Relaxed point defects in AsP6B7 (R3)

Each is one defect in a periodic cell, named by the atoms that it adds and removes. Nearby atoms may have rearranged, and its site needn't be the most stable one. Unless it was free, the lattice is the bulk crystal's, which may come from another functional.

One interstitial H atom (As6B42HP36, charge +1), loosely relaxed in r2SCAN:
85
Lattice="0 -9.874 -2.6391 -8.5511 -4.937 2.6391 -8.5511 0 -7.9173" pbc="T T T"
B -11.608 -10.94 -8.584
B -10.923 -7.779 -8.614
B -7.932 -6.704 -8.574
B -8.551 -9.868 -8.333
P -13.442 -10.584 -7.944
P -10.406 -9.537 -7.904
P -7.308 -8.453 -7.897
P -9.763 -6.359 -7.937
P -9.159 -3.178 -7.94
H -8.227 -0.649 -6.724
B -14.091 -13.813 -5.983
B -10.925 -12.723 -5.977
B -13.452 -10.521 -5.98
B -9.824 -6.404 -5.976
B -15.167 -5.317 -6.022
B -6.649 -5.315 -5.979
B -9.179 -3.112 -5.966
B -7.928 -11.656 -5.88
B -10.388 -9.533 -5.926
B -15.881 -8.461 -5.939
B -7.326 -8.46 -5.922
B -12.826 -7.409 -5.866
B -4.274 -7.413 -5.871
B -12.206 -4.244 -5.939
B -6.111 -2.126 -5.925
As -12.82 -12.35 -5.293
P -9.768 -11.306 -5.288
P -15.258 -10.224 -5.303
P -6.703 -10.226 -5.29
P -12.214 -9.17 -5.274
P -3.658 -9.17 -5.275
P -9.165 -8.116 -5.301
P -14.657 -7.068 -5.273
P -6.095 -7.063 -5.271
P -11.61 -6.004 -5.271
As -8.546 -4.95 -5.29
P -14.037 -3.889 -5.307
P -5.488 -3.897 -5.302
P -10.988 -2.824 -5.301
P -7.917 -1.815 -5.192
B -9.826 -11.337 -3.329
B -6.646 -10.252 -3.331
B -12.208 -9.181 -3.301
B -3.656 -9.177 -3.3
B -9.178 -8.056 -3.338
B -6.11 -7.065 -3.297
B -11.607 -5.996 -3.298
B -3.053 -5.99 -3.301
B -5.544 -3.937 -3.339
B -4.9 -0.647 -3.335
B -8.551 -4.947 -3.23
P -9.165 -13.058 -2.675
As -8.544 -9.884 -2.651
P -5.488 -8.83 -2.662
P -10.988 -7.764 -2.674
P -2.446 -7.753 -2.659
P -4.884 -5.65 -2.674
P -13.44 -5.648 -2.659
As -4.273 -2.479 -2.655
P -6.097 -12.005 -2.636
P -11.611 -10.941 -2.635
P -3.065 -10.941 -2.642
P -7.932 -6.707 -2.642
P -10.376 -4.6 -2.639
P -1.822 -4.598 -2.634
P -7.329 -3.547 -2.624
B -9.189 -12.942 -0.692
B -6.109 -11.999 -0.661
B -5.545 -8.87 -0.701
B -10.935 -7.798 -0.715
B -7.931 -6.715 -0.67
B -4.882 -5.589 -0.715
B -10.393 -4.6 -0.663
B -1.836 -4.593 -0.655
B -7.323 -3.53 -0.655
B -1.296 -1.489 -0.738
B -8.55 -9.876 -0.591
B -4.274 -2.479 -0.595
P -9.776 -6.377 -0.061
P -6.692 -5.297 -0.064
P -7.922 -11.625 0.009
P -7.331 -8.472 0.003
As -4.272 -7.416 -0.01
P -3.655 -4.234 0.002
As -8.549 -4.939 2.386

One interstitial H atom (As6B42HP36, atomic moments summing to 0.5 μB), loosely relaxed in r2SCAN:
85
Lattice="0 -9.874 -2.6391 -8.5511 -4.937 2.6391 -8.5511 0 -7.9173" pbc="T T T"
H -8.527 -9.999 -9.402
B -11.592 -10.936 -8.571
B -10.911 -7.796 -8.613
B -7.932 -6.726 -8.567
B -8.548 -9.9 -8.18
P -13.435 -10.594 -7.939
P -10.396 -9.535 -7.856
P -7.318 -8.467 -7.854
P -9.761 -6.368 -7.937
P -9.155 -3.177 -7.938
B -14.104 -13.821 -5.972
B -10.924 -12.726 -5.978
B -13.452 -10.529 -5.974
B -9.82 -6.409 -5.972
B -15.142 -5.335 -6.033
B -6.648 -5.32 -5.973
B -9.17 -3.108 -5.966
B -7.918 -11.675 -5.886
B -10.411 -9.527 -5.905
B -15.876 -8.468 -5.937
B -7.312 -8.453 -5.898
B -12.828 -7.416 -5.865
B -4.271 -7.419 -5.866
B -12.204 -4.245 -5.936
B -6.119 -2.126 -5.924
As -12.822 -12.361 -5.289
P -9.766 -11.299 -5.302
P -15.26 -10.236 -5.302
P -6.701 -10.235 -5.284
P -12.222 -9.175 -5.257
P -3.653 -9.177 -5.274
P -9.165 -8.12 -5.291
P -14.654 -7.07 -5.267
P -6.089 -7.065 -5.253
P -11.609 -6.009 -5.274
As -8.546 -4.949 -5.29
P -14.04 -3.901 -5.299
P -5.492 -3.896 -5.297
P -10.98 -2.827 -5.301
P -7.92 -1.798 -5.192
B -9.824 -11.333 -3.361
B -6.64 -10.259 -3.327
B -12.219 -9.188 -3.292
B -3.648 -9.185 -3.297
B -9.175 -8.059 -3.334
B -6.1 -7.066 -3.287
B -11.607 -6.002 -3.3
B -3.043 -6.003 -3.306
B -5.543 -3.941 -3.335
B -4.898 -0.654 -3.332
B -8.546 -4.949 -3.227
P -9.171 -13.041 -2.7
As -8.542 -9.891 -2.653
P -5.479 -8.835 -2.657
P -10.991 -7.773 -2.678
P -2.427 -7.769 -2.662
P -13.441 -5.655 -2.658
P -4.87 -5.652 -2.677
As -4.266 -2.486 -2.654
P -6.092 -12.012 -2.631
P -11.604 -10.948 -2.639
P -3.049 -10.945 -2.634
P -7.927 -6.71 -2.639
P -10.376 -4.605 -2.641
P -1.818 -4.607 -2.639
P -7.324 -3.554 -2.61
B -1.299 -1.509 -0.764
B -9.189 -12.946 -0.748
B -6.108 -12.009 -0.655
B -5.537 -8.879 -0.696
B -10.933 -7.808 -0.73
B -7.923 -6.723 -0.672
B -4.87 -5.593 -0.726
B -10.39 -4.602 -0.672
B -1.827 -4.598 -0.655
B -7.318 -3.54 -0.653
B -8.543 -9.89 -0.589
B -4.267 -2.481 -0.591
P -9.778 -6.393 -0.072
P -6.671 -5.309 -0.063
P -7.927 -11.649 0.008
P -7.327 -8.481 0.002
As -4.261 -7.422 -0.014
P -3.647 -4.239 0.003
As -8.54 -4.947 2.154

One interstitial H atom (As12B84HP72, charge -1), relaxed in r2SCAN:
169
Lattice="-4.2756 12.3425 -2.6391 -8.5511 -9.874 -2.6391 0 4.937 13.1955" pbc="T T T"
B -10.389 0.345 -3.292
B -9.823 3.477 -3.333
B -9.178 6.767 -3.334
P -9.765 -1.419 -2.654
P -9.171 1.763 -2.654
P -7.938 -6.694 -2.621
P -7.338 -3.528 -2.624
P -6.104 2.818 -2.624
P -11.613 3.878 -2.624
As -8.552 4.937 -2.641
P -7.939 8.118 -2.622
B -7.93 -6.703 -0.651
B -7.33 -3.518 -0.652
B -9.822 -1.457 -0.696
B -6.648 -0.372 -0.694
B -9.178 1.831 -0.694
B -6.114 2.816 -0.651
B -11.606 3.886 -0.654
B -3.056 3.888 -0.651
B -5.548 5.945 -0.691
B -2.375 7.032 -0.693
B -7.932 8.107 -0.65
B -4.902 9.235 -0.699
B -4.276 -2.468 -0.581
B -3.656 0.703 -0.649
B -8.555 4.937 -0.583
B -4.276 12.342 -0.589
P -6.713 -5.282 -0.014
P -9.172 -3.171 -0.016
P -6.102 -2.121 0.017
P -3.058 -1.059 0.012
As -8.549 0.001 -0.004
P -5.491 1.05 -0.013
P -10.989 2.123 -0.015
P -2.437 2.125 -0.012
P -7.938 3.181 0.016
P -4.896 4.233 -0.012
P -10.382 5.283 0.02
P -1.827 5.284 0.017
P -7.339 6.346 0.019
As -4.276 7.407 -0.003
P -6.713 9.53 -0.015
P -3.663 10.586 0.014
B -6.649 -5.311 1.942
B -9.179 -3.102 1.941
B -5.547 1.01 1.945
B -10.925 2.094 1.946
B -2.375 2.097 1.947
B -4.903 4.3 1.946
B -6.65 9.501 1.945
B -6.113 -2.122 1.987
B -3.057 -1.051 1.983
B -7.936 3.17 1.988
B -10.398 5.285 1.989
B -1.838 5.283 1.988
B -7.336 6.357 1.99
B -3.656 10.575 1.986
B -8.549 -0.001 2.056
B -4.276 7.405 2.054
As -8.548 -4.929 2.629
P -5.495 -3.888 2.625
P -4.895 -0.704 2.625
As -4.277 2.468 2.638
P -9.772 3.522 2.625
P -1.217 3.519 2.629
P -6.716 4.593 2.625
P -9.178 6.698 2.626
P -5.493 10.923 2.625
P -7.936 -1.755 2.655
P -10.378 0.346 2.654
P -1.83 0.346 2.654
P -7.337 1.412 2.655
P -12.245 5.658 2.666
P -3.662 5.652 2.656
P -6.105 7.751 2.655
P -3.061 8.815 2.655
B -5.543 -3.925 4.586
B -7.93 -1.761 4.626
B -4.9 -0.634 4.584
B -10.387 0.343 4.628
B -1.84 0.345 4.624
B -7.33 1.418 4.627
B -9.821 3.474 4.585
B -1.271 3.478 4.589
B -6.652 4.564 4.585
B -12.186 5.634 4.639
B -3.657 5.641 4.624
B -9.177 6.77 4.585
B -6.114 7.751 4.627
B -3.055 8.823 4.626
B -5.548 10.881 4.586
B -4.896 14.157 4.571
B -8.535 -4.918 4.676
B -4.275 2.467 4.693
B -8.548 9.875 4.696
P -7.333 -3.519 5.289
As -4.275 -2.467 5.275
P -9.771 -1.423 5.262
P -6.714 -0.343 5.264
P -3.662 0.714 5.3
P -9.172 1.764 5.263
P -0.62 1.758 5.26
P -6.104 2.815 5.293
P -11.608 3.878 5.299
P -3.067 3.882 5.291
As -8.554 4.938 5.275
P -5.495 5.987 5.264
P -10.986 7.06 5.269
P -2.438 7.061 5.267
P -7.939 8.118 5.294
P -4.898 9.168 5.264
P -7.339 11.288 5.295
As -4.276 12.339 5.272
B -9.822 -1.456 7.223
B -6.651 -0.371 7.224
B -9.177 1.832 7.223
B -5.548 5.949 7.225
B -10.927 7.033 7.225
B -2.371 7.024 7.224
B -4.903 9.234 7.225
B -7.334 -3.52 7.264
B -3.65 0.707 7.269
B -6.114 2.813 7.265
B -11.606 3.885 7.269
B -3.072 3.891 7.253
B -8.549 4.936 7.334
B -7.932 8.107 7.266
B -7.332 11.287 7.267
B -4.276 12.343 7.333
P -9.177 -3.167 7.907
P -6.106 -2.124 7.932
As -8.553 0.001 7.913
P -5.49 1.049 7.902
P -10.988 2.124 7.905
P -2.417 2.148 7.92
P -7.937 3.18 7.932
P -4.9 4.234 7.899
P -1.812 5.247 7.948
P -10.379 5.283 7.933
P -7.337 6.349 7.933
As -4.271 7.404 7.913
P -9.77 8.453 7.904
P -6.715 9.528 7.903
P -3.662 10.588 7.933
P -6.109 12.68 7.941
H -1.231 3.54 8.603
B -9.176 -3.104 9.863
B -6.115 -2.124 9.904
B -5.55 1.008 9.862
B -2.393 2.072 9.881
B -7.928 3.171 9.904
B -4.896 4.299 9.861
B -1.846 5.306 9.922
B -7.33 6.356 9.905
B -6.653 9.502 9.863
B -3.656 10.577 9.906
B -6.113 12.685 9.909
B -8.551 -0.001 9.973
B -4.278 7.408 9.972
P -4.898 -0.707 10.541
P -1.221 3.517 10.491
P -6.708 4.593 10.542
P -5.493 10.923 10.545
P -4.898 14.11 10.538
As -4.282 2.463 10.559
P -3.663 5.658 10.577
P -3.062 8.817 10.572
B -1.273 3.475 12.488
As -0.007 4.934 13.186
